Relaxed structures from a DFT study of these cases, among others:
- a bilayer of MoSSe (S-Mo-Se from the bottom) on MoSe2 in AbA BcB stacking; sites lettered from the bottom, anions in capitals, strained to a common lattice
- a bilayer of MoSSe (S-Mo-Se from the bottom) on MoSe2 in AbA CaC stacking; sites lettered from the bottom, anions in capitals, strained to a common lattice
- a bilayer of MoSSe (S-Mo-Se from the bottom) on MoSe2 midway between AbA BcB and AbA CaC stacking; sites lettered from the bottom, anions in capitals, strained to a common lattice
- a bilayer of MoSSe (S-Mo-Se from the bottom) on MoSe2 in AbA AbA stacking; sites lettered from the bottom, anions in capitals, strained to a common lattice
- a bilayer of MoSSe (S-Mo-Se from the bottom) on MoSe2 sliding from AbA BcB to AbA CaC stacking; sites lettered from the bottom, anions in capitals, strained to a common lattice
- a bilayer of MoSSe (S-Mo-Se from the bottom) on MoSe2 with its upper layer shifted 1/6 of the cell's long diagonal from AbA AbA stacking; sites lettered from the bottom, anions in capitals, strained to a common lattice
- a bilayer of MoSSe (S-Mo-Se from the bottom) on MoSe2 with its upper layer shifted 5/12 of the cell's long diagonal from AbA AbA stacking; sites lettered from the bottom, anions in capitals, strained to a common lattice
- a bilayer of MoSSe (S-Mo-Se from the bottom) on MoSe2 with its upper layer shifted 7/12 of the cell's long diagonal from AbA AbA stacking; sites lettered from the bottom, anions in capitals, strained to a common lattice

They can include metastable forms, forms that only their symmetry keeps from distorting, and reference structures, such as a clean host or a free molecule. Many lattices were held, and may come from another functional.

A free-standing sheet (2 Mo, 1 S and 3 Se atoms), relaxed in r2SCAN+rVV10:
6
Lattice="2.8296 -1.6337 0 2.8296 1.6337 0 0 0 24" pbc="T T F"
Se 0 0 6.834
Mo 1.886 0 8.507
Se 0 0 10.181
S 0 0 13.966
Mo 1.886 0 15.482
Se 0 0 17.165

A free-standing sheet (2 Mo, 1 S and 3 Se atoms), relaxed in r2SCAN+rVV10 with the layers' lateral shift held:
6
Lattice="2.8296 -1.6337 0 2.8296 1.6337 0 0 0 24" pbc="T T F"
Se 0.003 0 6.968
Mo 1.887 0 8.641
Se 5.656 0 10.315
S 0.946 0 13.832
Mo 2.829 0 15.348
Se 0.94 0 17.031

A free-standing sheet (2 Mo, 1 S and 3 Se atoms), relaxed in r2SCAN+rVV10:
6
Lattice="2.8296 -1.6337 0 2.8296 1.6337 0 0 0 24" pbc="T T F"
Se 0 0 7.157
Mo 1.886 0 8.829
Se 0 0 10.503
S 1.886 0 13.644
Mo 3.773 0 15.16
Se 1.886 0 16.843

A free-standing sheet (2 Mo, 1 S and 3 Se atoms), relaxed in r2SCAN+rVV10 with the layers' lateral shift held:
6
Lattice="2.8296 -1.6337 0 2.8296 1.6337 0 0 0 24" pbc="T T F"
Se 5.657 0 7.123
Mo 1.886 0 8.796
Se 0.002 0 10.47
S 2.356 0 13.677
Mo 4.245 0 15.193
Se 2.359 0 16.877

A free-standing sheet (2 Mo, 1 S and 3 Se atoms), relaxed in r2SCAN+rVV10 with the layers' lateral shift held:
6
Lattice="2.8296 -1.6337 0 2.8296 1.6337 0 0 0 24" pbc="T T F"
Se 0 0 7.096
Mo 1.886 0 8.769
Se 0 0 10.442
S 2.83 0 13.705
Mo 4.716 0 15.221
Se 2.829 0 16.904

A free-standing sheet (2 Mo, 1 S and 3 Se atoms), relaxed in r2SCAN+rVV10 with the layers' lateral shift held:
6
Lattice="2.8296 -1.6337 0 2.8296 1.6337 0 0 0 24" pbc="T T F"
Se 0.001 0 7.113
Mo 1.887 0 8.786
Se 5.658 0 10.459
S 3.302 0 13.688
Mo 5.188 0 15.204
Se 3.3 0 16.887

A free-standing sheet (2 Mo, 1 S and 3 Se atoms), relaxed in r2SCAN+rVV10:
6
Lattice="2.8296 -1.6337 0 2.8296 1.6337 0 0 0 24" pbc="T T F"
Se 0 0 7.137
Mo 1.886 0 8.81
Se 0 0 10.483
S 3.773 0 13.664
Mo 0 0 15.18
Se 3.773 0 16.863

A free-standing sheet (2 Mo, 1 S and 3 Se atoms), relaxed in r2SCAN+rVV10 with the layers' lateral shift held:
6
Lattice="2.8296 -1.6337 0 2.8296 1.6337 0 0 0 24" pbc="T T F"
Se 5.656 0 6.966
Mo 1.886 0 8.639
Se 0.003 0 10.312
S 4.713 0 13.835
Mo 0.943 0 15.351
Se 4.719 0 17.034

A free-standing sheet (2 Mo, 1 S and 3 Se atoms), relaxed in rev-vdW-DF2:
6
Lattice="2.8226 -1.6296 0 2.8226 1.6296 0 0 0 24" pbc="T T F"
Se 0 0 6.846
Mo 1.882 0 8.537
Se 0 0 10.23
S 0 0 13.925
Mo 1.882 0 15.452
Se 0 0 17.154

A free-standing sheet (2 Mo, 1 S and 3 Se atoms), relaxed in rev-vdW-DF2 with the layers' lateral shift held:
6
Lattice="2.8226 -1.6296 0 2.8226 1.6296 0 0 0 24" pbc="T T F"
Se 0.003 0 6.974
Mo 1.882 0 8.664
Se 5.642 0 10.357
S 0.944 0 13.797
Mo 2.822 0 15.325
Se 0.938 0 17.026

A free-standing sheet (2 Mo, 1 S and 3 Se atoms), relaxed in rev-vdW-DF2:
6
Lattice="2.8226 -1.6296 0 2.8226 1.6296 0 0 0 24" pbc="T T F"
Se 0 0 7.176
Mo 1.882 0 8.866
Se 0 0 10.558
S 1.882 0 13.595
Mo 3.763 0 15.123
Se 1.882 0 16.825

A free-standing sheet (2 Mo, 1 S and 3 Se atoms), relaxed in rev-vdW-DF2 with the layers' lateral shift held:
6
Lattice="2.8226 -1.6296 0 2.8226 1.6296 0 0 0 24" pbc="T T F"
Se 5.643 0 7.136
Mo 1.882 0 8.827
Se 0.002 0 10.519
S 2.351 0 13.634
Mo 4.234 0 15.162
Se 2.354 0 16.864

A free-standing sheet (2 Mo, 1 S and 3 Se atoms), relaxed in rev-vdW-DF2 with the layers' lateral shift held:
6
Lattice="2.8226 -1.6296 0 2.8226 1.6296 0 0 0 24" pbc="T T F"
Se 5.644 0 7.103
Mo 1.882 0 8.794
Se 0.001 0 10.486
S 2.823 0 13.668
Mo 4.704 0 15.196
Se 2.822 0 16.897

A free-standing sheet (2 Mo, 1 S and 3 Se atoms), relaxed in rev-vdW-DF2 with the layers' lateral shift held:
6
Lattice="2.8226 -1.6296 0 2.8226 1.6296 0 0 0 24" pbc="T T F"
Se 0.001 0 7.121
Mo 1.882 0 8.812
Se 5.644 0 10.504
S 3.295 0 13.649
Mo 5.175 0 15.178
Se 3.291 0 16.879

A free-standing sheet (2 Mo, 1 S and 3 Se atoms), relaxed in rev-vdW-DF2:
6
Lattice="2.8226 -1.6296 0 2.8226 1.6296 0 0 0 24" pbc="T T F"
Se 0 0 7.152
Mo 1.882 0 8.843
Se 0 0 10.534
S 3.763 0 13.619
Mo 0 0 15.147
Se 3.763 0 16.848

A free-standing sheet (2 Mo, 1 S and 3 Se atoms), relaxed in rev-vdW-DF2 with the layers' lateral shift held:
6
Lattice="2.8226 -1.6296 0 2.8226 1.6296 0 0 0 24" pbc="T T F"
Se 5.642 0 6.97
Mo 1.881 0 8.661
Se 0.003 0 10.353
S 4.701 0 13.801
Mo 0.941 0 15.329
Se 4.707 0 17.03

A free-standing sheet (2 Mo, 1 S and 3 Se atoms), relaxed in optB86b-vdW:
6
Lattice="2.8204 -1.6283 0 2.8204 1.6283 0 0 0 24" pbc="T T F"
Se 0 0 6.842
Mo 1.88 0 8.533
Se 0 0 10.227
S 0 0 13.928
Mo 1.88 0 15.456
Se 0 0 17.158

A free-standing sheet (2 Mo, 1 S and 3 Se atoms), relaxed in optB86b-vdW with the layers' lateral shift held:
6
Lattice="2.8204 -1.6283 0 2.8204 1.6283 0 0 0 24" pbc="T T F"
Se 0.003 0 6.967
Mo 1.881 0 8.658
Se 5.637 0 10.351
S 0.943 0 13.803
Mo 2.82 0 15.331
Se 0.937 0 17.033

A free-standing sheet (2 Mo, 1 S and 3 Se atoms), relaxed in optB86b-vdW:
6
Lattice="2.8204 -1.6283 0 2.8204 1.6283 0 0 0 24" pbc="T T F"
Se 0 0 7.167
Mo 1.88 0 8.858
Se 0 0 10.551
S 1.88 0 13.603
Mo 3.76 0 15.131
Se 1.88 0 16.834

A free-standing sheet (2 Mo, 1 S and 3 Se atoms), relaxed in optB86b-vdW with the layers' lateral shift held:
6
Lattice="2.8204 -1.6283 0 2.8204 1.6283 0 0 0 24" pbc="T T F"
Se 5.639 0 7.127
Mo 1.88 0 8.818
Se 0.002 0 10.511
S 2.349 0 13.642
Mo 4.231 0 15.171
Se 2.352 0 16.873

A free-standing sheet (2 Mo, 1 S and 3 Se atoms), relaxed in optB86b-vdW with the layers' lateral shift held:
6
Lattice="2.8204 -1.6283 0 2.8204 1.6283 0 0 0 24" pbc="T T F"
Se 5.64 0 7.095
Mo 1.88 0 8.786
Se 0.001 0 10.479
S 2.821 0 13.675
Mo 4.701 0 15.203
Se 2.82 0 16.905

A free-standing sheet (2 Mo, 1 S and 3 Se atoms), relaxed in optB86b-vdW with the layers' lateral shift held:
6
Lattice="2.8204 -1.6283 0 2.8204 1.6283 0 0 0 24" pbc="T T F"
Se 0.001 0 7.113
Mo 1.881 0 8.805
Se 5.639 0 10.497
S 3.292 0 13.656
Mo 5.171 0 15.185
Se 3.289 0 16.887

A free-standing sheet (2 Mo, 1 S and 3 Se atoms), relaxed in optB86b-vdW:
6
Lattice="2.8204 -1.6283 0 2.8204 1.6283 0 0 0 24" pbc="T T F"
Se 0 0 7.142
Mo 1.88 0 8.834
Se 0 0 10.526
S 3.76 0 13.627
Mo 0 0 15.156
Se 3.76 0 16.858

A free-standing sheet (2 Mo, 1 S and 3 Se atoms), relaxed in optB86b-vdW with the layers' lateral shift held:
6
Lattice="2.8204 -1.6283 0 2.8204 1.6283 0 0 0 24" pbc="T T F"
Se 5.638 0 6.964
Mo 1.88 0 8.655
Se 0.003 0 10.348
S 4.697 0 13.806
Mo 0.94 0 15.334
Se 4.704 0 17.036

A free-standing sheet (2 Mo, 1 S and 3 Se atoms), relaxed in LDA:
6
Lattice="2.7812 -1.6057 0 2.7812 1.6057 0 0 0 24" pbc="T T F"
Se 0 0 6.871
Mo 1.854 0 8.545
Se 0 0 10.221
S 0 0 13.93
Mo 1.854 0 15.443
Se 0 0 17.129

A free-standing sheet (2 Mo, 1 S and 3 Se atoms), relaxed in LDA with the layers' lateral shift held:
6
Lattice="2.7812 -1.6057 0 2.7812 1.6057 0 0 0 24" pbc="T T F"
Se 0.003 0 7.022
Mo 1.854 0 8.696
Se 5.559 0 10.372
S 0.93 0 13.78
Mo 2.781 0 15.293
Se 0.925 0 16.978

A free-standing sheet (2 Mo, 1 S and 3 Se atoms), relaxed in LDA:
6
Lattice="2.7812 -1.6057 0 2.7812 1.6057 0 0 0 24" pbc="T T F"
Se 0 0 7.273
Mo 1.854 0 8.946
Se 0 0 10.623
S 1.854 0 13.528
Mo 3.708 0 15.042
Se 1.854 0 16.728

A free-standing sheet (2 Mo, 1 S and 3 Se atoms), relaxed in LDA with the layers' lateral shift held:
6
Lattice="2.7812 -1.6057 0 2.7812 1.6057 0 0 0 24" pbc="T T F"
Se 5.56 0 7.226
Mo 1.854 0 8.9
Se 0.002 0 10.577
S 2.316 0 13.575
Mo 4.172 0 15.089
Se 2.319 0 16.774

A free-standing sheet (2 Mo, 1 S and 3 Se atoms), relaxed in LDA with the layers' lateral shift held:
6
Lattice="2.7812 -1.6057 0 2.7812 1.6057 0 0 0 24" pbc="T T F"
Se 5.562 0 7.184
Mo 1.854 0 8.858
Se 0.001 0 10.534
S 2.782 0 13.617
Mo 4.635 0 15.131
Se 2.781 0 16.817

A free-standing sheet (2 Mo, 1 S and 3 Se atoms), relaxed in LDA with the layers' lateral shift held:
6
Lattice="2.7812 -1.6057 0 2.7812 1.6057 0 0 0 24" pbc="T T F"
Se 0.001 0 7.205
Mo 1.854 0 8.88
Se 5.561 0 10.556
S 3.247 0 13.595
Mo 5.099 0 15.11
Se 3.243 0 16.795

A free-standing sheet (2 Mo, 1 S and 3 Se atoms), relaxed in LDA:
6
Lattice="2.7812 -1.6057 0 2.7812 1.6057 0 0 0 24" pbc="T T F"
Se 0 0 7.241
Mo 1.854 0 8.916
Se 0 0 10.591
S 3.708 0 13.559
Mo 0 0 15.075
Se 3.708 0 16.759

A free-standing sheet (2 Mo, 1 S and 3 Se atoms), relaxed in LDA with the layers' lateral shift held:
6
Lattice="2.7812 -1.6057 0 2.7812 1.6057 0 0 0 24" pbc="T T F"
Se 5.56 0 7.017
Mo 1.854 0 8.692
Se 0.003 0 10.368
S 4.633 0 13.784
Mo 0.927 0 15.297
Se 4.638 0 16.982

A free-standing sheet (2 Mo, 1 S and 3 Se atoms), relaxed in r2SCAN+rVV10 with the layers' lateral shift held:
6
Lattice="2.8296 -1.6337 0 2.8296 1.6337 0 0 0 24" pbc="T T F"
Se 2.829 1.63 7.041
Mo 1.886 0 8.713
Se 2.83 -1.63 10.387
S 2.83 0.404 13.76
Mo 4.716 0.409 15.276
Se 2.829 0.412 16.959
